Relaxed structures: Im-3m Nb(110) on P-3c1 Mg4Ta2O9(0001)

12 cells of Nb(110) on 4 of Mg4Ta2O9(0001), with [1-10] along [1-100]; the film is strained by +3.9% and −4.5% in the plane and +1.1% along its normal. The learned potential PET-MAD placed the film on the substrate, for up to three pairs of terminations. DFT then relaxed up to 6 Å on each side of the interface, with the rest of the substrate held and the rest of the film rigid, and the same atoms of each slab alone.

The interface (Mg48Nb60O108Ta24), relaxed in r2SCAN+rVV10:
240
Lattice="0 8.8946 0 -10.2706 0 0 0 0 44.8" pbc="T T F"
Mg -5.136 2.961 6.87
Mg 0 2.961 6.87
Mg -7.703 7.409 6.87
Mg -2.568 7.409 6.87
O -8.593 0.121 7.257
O -3.458 0.121 7.257
O -6.083 1.387 7.254
O -0.947 1.387 7.254
O -8.434 2.927 7.257
O -3.299 2.927 7.257
O -6.025 4.568 7.257
O -0.89 4.568 7.257
O -8.65 5.834 7.254
O -3.515 5.834 7.254
O -5.867 7.374 7.257
O -0.732 7.374 7.257
Ta -7.703 4.443 8.087
Ta -2.568 4.443 8.087
Ta -5.136 8.89 8.087
Ta -0.001 8.89 8.087
Mg -7.704 1.479 8.619
Mg -2.568 1.479 8.619
Mg -5.136 5.926 8.619
Mg -0.001 5.926 8.619
O -9.524 1.298 9.573
O -4.389 1.298 9.573
O -6.954 3.148 9.575
O -1.819 3.148 9.575
O -9.203 4.444 9.573
O -4.067 4.444 9.573
O -6.956 5.745 9.573
O -1.821 5.745 9.573
O -9.522 7.596 9.575
O -4.386 7.596 9.575
O -6.635 8.892 9.573
O -1.5 8.892 9.573
Mg -5.136 2.964 10.442
Mg -0.001 2.964 10.442
Mg -7.704 7.412 10.442
Mg -2.568 7.412 10.442
Ta -5.135 0 11.068
Ta 0 0 11.068
Ta -7.703 4.447 11.068
Ta -2.567 4.447 11.068
O -5.883 1.55 11.887
O -0.748 1.55 11.887
O -8.671 3.025 11.887
O -3.536 3.025 11.887
O -5.987 4.32 11.887
O -0.851 4.32 11.887
O -8.451 5.997 11.887
O -3.316 5.997 11.887
O -6.103 7.472 11.887
O -0.968 7.472 11.887
O -8.554 8.768 11.887
O -3.419 8.768 11.887
Mg -7.703 1.482 12.841
Mg -2.568 1.482 12.841
Mg -5.135 5.93 12.841
Mg 0 5.93 12.841
Mg -5.135 2.965 13.292
Mg 0 2.965 13.292
Mg -7.703 7.412 13.292
Mg -2.568 7.412 13.292
O -6.851 0.127 14.245
O -1.716 0.127 14.245
O -9.303 1.423 14.245
O -4.167 1.423 14.245
O -6.955 2.897 14.245
O -1.819 2.897 14.245
O -9.419 4.574 14.245
O -4.284 4.574 14.245
O -6.735 5.87 14.245
O -1.6 5.87 14.245
O -9.522 7.345 14.245
O -4.387 7.345 14.245
Ta -5.135 0 15.055
Ta 0 0 15.055
Ta -7.703 4.447 15.055
Ta -2.568 4.447 15.055
Mg -7.703 1.482 15.723
Mg -2.568 1.482 15.723
Mg -5.135 5.93 15.723
Mg 0 5.93 15.723
O -8.785 0 16.556
O -3.65 0 16.556
O -5.878 1.287 16.556
O -0.743 1.287 16.556
O -8.446 3.161 16.556
O -3.31 3.161 16.556
O -6.217 4.447 16.556
O -1.082 4.447 16.556
O -8.446 5.734 16.556
O -3.31 5.734 16.556
O -5.878 7.608 16.556
O -0.743 7.608 16.556
Mg -5.135 2.965 17.389
Mg 0 2.965 17.389
Mg -7.703 7.412 17.389
Mg -2.568 7.412 17.389
Ta -5.135 0 18.058
Ta 0 0 18.058
Ta -7.703 4.447 18.058
Ta -2.568 4.447 18.058
O -9.522 1.55 18.867
O -4.387 1.55 18.867
O -6.735 3.025 18.867
O -1.6 3.025 18.867
O -9.419 4.32 18.867
O -4.284 4.32 18.867
O -6.955 5.997 18.867
O -1.819 5.997 18.867
O -9.303 7.472 18.867
O -4.167 7.472 18.867
O -6.851 8.768 18.867
O -1.716 8.768 18.867
Mg -7.703 1.482 19.82
Mg -2.568 1.482 19.82
Mg -5.135 5.93 19.82
Mg 0 5.93 19.82
Mg -5.135 2.965 20.272
Mg 0 2.965 20.272
Mg -7.703 7.412 20.272
Mg -2.568 7.412 20.272
O -8.554 0.127 21.225
O -3.419 0.127 21.225
O -6.103 1.423 21.225
O -0.968 1.423 21.225
O -8.451 2.897 21.225
O -3.316 2.897 21.225
O -5.987 4.574 21.225
O -0.851 4.574 21.225
O -8.671 5.87 21.225
O -3.536 5.87 21.225
O -5.883 7.345 21.225
O -0.748 7.345 21.225
Ta -5.139 0 22.035
Ta -2.57 4.443 22.034
Ta -7.698 4.452 22.031
Ta -0.001 8.893 22.046
Mg -7.695 1.487 22.675
Mg -2.583 1.483 22.685
Mg -0.001 5.908 22.702
Mg -5.131 5.957 22.675
O -4.414 1.335 23.486
O -1.822 3.149 23.516
O -9.211 4.403 23.548
O -4.071 4.47 23.506
O -6.962 5.759 23.493
O -4.38 7.628 23.531
O -6.646 8.891 23.512
O -1.474 0.02 23.596
O -9.481 1.285 23.624
O -6.998 3.154 23.552
O -1.828 5.775 23.551
O -9.53 7.602 23.578
Mg -5.157 2.998 24.45
Mg -0.043 2.97 24.484
Mg -7.651 7.416 24.478
Mg -2.608 7.441 24.527
Ta -5.122 0.087 25.008
Ta -7.694 4.484 25.008
Ta -2.623 4.477 25.009
Ta -10.253 8.843 25.063
O -5.976 1.58 25.732
O -5.981 4.409 25.746
O -8.485 6.016 25.699
O -3.417 0.006 25.783
O -3.555 3.039 25.752
O -0.939 4.265 25.805
O -6.044 7.566 25.82
O -3.285 5.991 25.912
O -0.532 1.52 25.983
O -1.024 7.572 26.045
O -8.62 8.648 26.035
O -8.598 3.259 26.191
Mg -7.779 1.486 26.343
Mg -2.461 1.585 26.374
Mg -0.017 5.851 26.403
Mg -5.147 5.987 26.414
Nb -1.54 7.869 28.321
Nb -8.613 3.55 28.43
Nb -8.501 8.085 28.415
Nb -0.083 1.366 28.538
Nb -4.973 3.484 28.632
Nb -1.601 3.609 28.763
Nb -3.372 5.793 28.799
Nb -5.288 7.941 28.785
Nb -6.847 5.679 28.918
Nb -3.409 1.17 29.026
Nb -6.712 1.398 28.991
Nb -10.171 5.879 29.156
Nb -8.555 1.338 30.992
Nb -1.681 1.306 31.028
Nb -10.257 3.522 31.024
Nb -6.821 3.528 30.996
Nb -3.358 3.538 31.01
Nb -3.421 7.961 31.01
Nb -10.216 8.067 30.975
Nb -5.104 5.731 31.071
Nb -1.723 5.788 31.145
Nb -6.853 7.994 31.052
Nb -5.092 1.312 31.19
Nb -8.48 5.776 31.156
Nb -10.247 1.318 33.432
Nb -6.824 1.318 33.432
Nb -3.4 1.318 33.432
Nb -8.536 3.542 33.432
Nb -5.112 3.542 33.432
Nb -1.688 3.542 33.432
Nb -10.247 5.766 33.432
Nb -6.824 5.766 33.432
Nb -3.4 5.766 33.432
Nb -8.536 7.989 33.432
Nb -5.112 7.989 33.432
Nb -1.688 7.989 33.432
Nb -8.538 1.32 35.815
Nb -5.114 1.32 35.815
Nb -1.691 1.32 35.815
Nb -10.249 3.543 35.815
Nb -6.826 3.543 35.815
Nb -3.402 3.543 35.815
Nb -8.538 5.767 35.815
Nb -5.114 5.767 35.815
Nb -1.691 5.767 35.815
Nb -10.249 7.991 35.815
Nb -6.826 7.991 35.815
Nb -3.402 7.991 35.815
Nb -10.256 1.323 38.071
Nb -6.833 1.323 38.071
Nb -3.409 1.323 38.071
Nb -8.545 3.547 38.071
Nb -5.121 3.547 38.071
Nb -1.698 3.547 38.071
Nb -10.256 5.771 38.071
Nb -6.833 5.771 38.071
Nb -3.409 5.771 38.071
Nb -8.545 7.994 38.071
Nb -5.121 7.994 38.071
Nb -1.698 7.994 38.071

The strained slab of Im-3m Nb(110) alone (Nb60), relaxed in r2SCAN+rVV10:
60
Lattice="0 8.8946 0 -10.2706 0 0 0 0 22.4" pbc="T T F"
Nb -10.269 1.394 6.59
Nb -6.846 1.394 6.59
Nb -3.421 1.394 6.59
Nb -8.557 3.618 6.588
Nb -5.133 3.618 6.588
Nb -1.711 3.617 6.588
Nb -10.268 5.841 6.59
Nb -6.845 5.841 6.59
Nb -3.423 5.841 6.59
Nb -8.556 8.064 6.588
Nb -5.134 8.065 6.588
Nb -1.711 8.065 6.588
Nb -8.553 1.394 8.831
Nb -5.129 1.394 8.831
Nb -1.705 1.394 8.831
Nb -10.264 3.617 8.831
Nb -6.841 3.617 8.831
Nb -3.417 3.617 8.831
Nb -8.552 5.841 8.831
Nb -5.129 5.841 8.831
Nb -1.705 5.84 8.831
Nb -10.264 8.065 8.831
Nb -6.841 8.064 8.831
Nb -3.417 8.064 8.831
Nb -10.259 1.392 11.202
Nb -6.836 1.392 11.202
Nb -3.412 1.392 11.202
Nb -8.547 3.615 11.202
Nb -5.124 3.615 11.202
Nb -1.7 3.615 11.202
Nb -10.259 5.839 11.202
Nb -6.836 5.839 11.202
Nb -3.412 5.839 11.202
Nb -8.547 8.063 11.202
Nb -5.124 8.063 11.202
Nb -1.7 8.063 11.202
Nb -8.55 1.393 13.585
Nb -5.126 1.393 13.585
Nb -1.703 1.393 13.585
Nb -10.261 3.617 13.585
Nb -6.838 3.617 13.585
Nb -3.414 3.617 13.585
Nb -8.55 5.841 13.585
Nb -5.126 5.841 13.585
Nb -1.703 5.841 13.585
Nb -10.261 8.064 13.585
Nb -6.838 8.064 13.585
Nb -3.414 8.064 13.585
Nb -10.268 1.397 15.841
Nb -6.845 1.397 15.841
Nb -3.421 1.397 15.841
Nb -8.556 3.621 15.841
Nb -5.133 3.621 15.841
Nb -1.709 3.621 15.841
Nb -10.268 5.844 15.841
Nb -6.845 5.844 15.841
Nb -3.421 5.844 15.841
Nb -8.556 8.068 15.841
Nb -5.133 8.068 15.841
Nb -1.709 8.068 15.841
